Relaxed surfaces of SrPt2Al3 (C2/m)

Miller indices refer to the conventional cell with roughly a = 16.7 Å, b = 4.3 Å, c = 10.3 Å, beta = 107.0°. A slab's termination, or an adsorbate's site, needn't be the most stable one. Unless it was free, the lattice is the bulk crystal's, which may come from another functional.

A (20-1) slab with Cl added as an adsorbate (Al36ClPt24Sr12), relaxed in HSE06+D4 with the first 42 atoms held:
73
Lattice="8.4716 0 0 0 22.1855 0 0 0 22.7119" pbc="T T F"
Al 2.118 3.828 6.441
Al 6.354 3.828 6.441
Sr 0 0.787 7.193
Sr 4.236 0.787 7.193
Sr 2.118 11.806 7.242
Sr 6.354 11.806 7.242
Al 2.118 8.219 7.641
Al 6.354 8.219 7.641
Al 0 19.308 7.683
Al 4.236 19.308 7.683
Al 2.118 15.424 7.969
Al 6.354 15.424 7.969
Al 0 4.332 8.091
Al 4.236 4.332 8.091
Pt 2.118 5.723 8.085
Pt 6.354 5.723 8.085
Pt 0 16.821 8.116
Pt 4.236 16.821 8.116
Pt 0 9.625 8.382
Pt 4.236 9.625 8.382
Pt 2.118 20.747 8.442
Pt 6.354 20.747 8.442
Pt 0 13.908 8.62
Pt 4.236 13.908 8.62
Pt 2.118 2.708 8.728
Pt 6.354 2.708 8.728
Al 2.118 9.753 9.88
Al 6.354 9.753 9.88
Al 0 11.755 9.895
Al 4.236 11.755 9.895
Al 0 20.848 9.886
Al 4.236 20.848 9.886
Al 2.118 0.612 10.022
Al 6.354 0.612 10.022
Sr 0 7.155 10.106
Sr 4.236 7.155 10.106
Sr 2.118 18.248 10.106
Sr 6.354 18.248 10.106
Al 2.118 13.699 10.19
Al 6.354 13.699 10.19
Al 0 2.555 10.317
Al 4.236 2.555 10.317
Al 2.118 4.56 10.315
Al 6.354 4.552 10.319
Al 4.239 15.626 10.312
Al 8.468 15.626 10.312
Pt 2.118 11.591 11.423
Pt 6.353 11.597 11.465
Pt 0.001 0.394 11.583
Pt 4.234 0.394 11.583
Pt 2.118 15.731 11.729
Pt 6.353 15.729 11.734
Pt 0.002 4.69 11.79
Pt 4.234 4.69 11.79
Pt 2.119 8.616 12.142
Pt 6.355 8.604 12.094
Al 0.01 9.984 12.085
Al 4.228 9.983 12.088
Pt 0 19.684 12.082
Pt 4.235 19.684 12.081
Al 2.118 21.041 12.212
Al 6.354 21.051 12.2
Al 6.353 6.139 12.547
Al 0.057 17.223 12.48
Al 4.179 17.223 12.48
Al 2.118 6.159 12.555
Sr 2.118 2.545 12.933
Sr 6.353 2.543 12.937
Sr 0.052 13.488 13.052
Sr 4.184 13.487 13.052
Al 6.357 10.442 13.742
Al 2.117 10.515 13.716
Cl 2.118 12.451 15.095

A (20-1) slab with OH added as an adsorbate (Al36HOPt24Sr12), relaxed in HSE06+D4 with the first 42 atoms held:
74
Lattice="8.4716 0 0 0 22.1855 0 0 0 22.7119" pbc="T T F"
Al 2.118 3.828 6.441
Al 6.354 3.828 6.441
Sr 0 0.787 7.193
Sr 4.236 0.787 7.193
Sr 2.118 11.806 7.242
Sr 6.354 11.806 7.242
Al 2.118 8.219 7.641
Al 6.354 8.219 7.641
Al 0 19.308 7.683
Al 4.236 19.308 7.683
Al 2.118 15.424 7.969
Al 6.354 15.424 7.969
Al 0 4.332 8.091
Al 4.236 4.332 8.091
Pt 2.118 5.723 8.085
Pt 6.354 5.723 8.085
Pt 0 16.821 8.116
Pt 4.236 16.821 8.116
Pt 0 9.625 8.382
Pt 4.236 9.625 8.382
Pt 2.118 20.747 8.442
Pt 6.354 20.747 8.442
Pt 0 13.908 8.62
Pt 4.236 13.908 8.62
Pt 2.118 2.708 8.728
Pt 6.354 2.708 8.728
Al 2.118 9.753 9.88
Al 6.354 9.753 9.88
Al 0 11.755 9.895
Al 4.236 11.755 9.895
Al 0 20.848 9.886
Al 4.236 20.848 9.886
Al 2.118 0.612 10.022
Al 6.354 0.612 10.022
Sr 0 7.155 10.106
Sr 4.236 7.155 10.106
Sr 2.118 18.248 10.106
Sr 6.354 18.248 10.106
Al 2.118 13.699 10.19
Al 6.354 13.699 10.19
Al 0 2.555 10.317
Al 4.236 2.555 10.317
Al 2.117 4.563 10.317
Al 6.353 4.551 10.318
Al 4.239 15.622 10.316
Al 8.469 15.621 10.316
Pt 2.116 11.595 11.394
Pt 6.354 11.598 11.463
Pt 0.002 0.393 11.583
Pt 4.234 0.393 11.584
Pt 2.119 15.723 11.74
Pt 6.353 15.722 11.738
Pt 0.002 4.694 11.786
Pt 4.232 4.693 11.788
Pt 6.349 8.604 12.097
Al 4.226 9.976 12.082
Al 8.464 9.981 12.082
Pt -0.001 19.68 12.081
Pt 4.238 19.681 12.082
Pt 2.106 8.661 12.177
Al 2.118 21.038 12.207
Al 6.354 21.054 12.2
Al 6.351 6.137 12.545
Al 0.052 17.218 12.484
Al 4.185 17.219 12.484
Al 2.119 6.194 12.553
Sr 6.354 2.544 12.93
Sr 2.118 2.55 12.929
Sr 0.081 13.457 13.064
Sr 4.15 13.456 13.061
Al 6.335 10.455 13.748
Al 2.118 10.64 13.698
O 2.076 12.215 14.631
H 2.065 12.177 15.591
